Relaxed structures: MoTe2 on BiTeCl

In the stack, the two sheets are strained by up to about 3% to share a cell.

The stack (Bi3Cl3Mo4Te11), relaxed in r2SCAN+rVV10:
21
Lattice="7.2223 0 0 -3.6112 6.2547 0 0 0 24.5265" pbc="T T F"
Te 1.202 2.085 6.963
Te -2.406 4.172 6.962
Te 1.205 6.253 6.962
Bi -0.001 0.001 8.759
Bi 3.611 2.085 8.769
Bi 0.001 4.169 8.759
Cl 2.415 0.016 10.424
Cl 6.009 2.086 10.438
Cl 2.409 4.153 10.433
Te 0.318 2.256 13.956
Te 3.919 2.254 13.95
Te -1.499 5.372 13.967
Te 2.113 5.391 13.96
Mo 0.31 0.172 15.733
Mo 3.919 0.172 15.731
Mo -1.495 3.291 15.731
Mo 2.118 3.3 15.729
Te 0.313 2.256 17.503
Te 3.92 2.255 17.502
Te -1.496 5.38 17.503
Te 2.115 5.384 17.502
